Relaxed crystal structures

K2CoVF6 (Fm-3m), relaxed in r2SCAN+U:
{"group": "Fm-3m", "cell": {"a": 8.202}, "sites": [["K", "8c", 0.25, 0.25, 0.25], ["V", "4a", 0, 0, 0], ["Co", "4b", 0.5, 0.5, 0.5], ["F", "24e", 0.2526, 0, 0]]}

KTlCr2F6 (I422), relaxed in r2SCAN+U:
{"group": "I422", "cell": {"a": 6.125, "c": 8.017}, "sites": [["K", "2a", 0, 0, 0], ["Tl", "2b", 0, 0, 0.5], ["Cr", "4d", 0, 0.5, 0.25], ["F", "4c", 0, 0.5, 0], ["F", "8j", 0.2275, 0.7275, 0.25]]}

KInCr2F6 (I422), relaxed in r2SCAN+U:
{"group": "I422", "cell": {"a": 6.121, "c": 8.012}, "sites": [["K", "2a", 0, 0, 0], ["In", "2b", 0, 0, 0.5], ["Cr", "4d", 0, 0.5, 0.25], ["F", "4c", 0, 0.5, 0], ["F", "8j", 0.2278, 0.7278, 0.25]]}

InF (P4/nmm), no spin, relaxed in r2SCAN+U:
{"group": "P4/nmm", "origin": 1, "cell": {"a": 3.949, "c": 5.109}, "sites": [["F", "2a", 0, 0, 0], ["In", "2c", 0, 0.5, 0.2776]]}

KAgMnF7 (R3), relaxed in r2SCAN+U:
{"group": "R3", "cell": {"a": 6.202, "c": 12.493}, "sites": [["K", "3a", 0, 0, 0.265], ["Mn", "3a", 0, 0, -0.0039], ["Ag", "3a", 0, 0, 0.5475], ["F", "3a", 0, 0, 0.7059], ["F", "9b", 0.1787, 0.2744, 0.0785], ["F", "9b", 0.8077, 0.739, 0.9081]]}
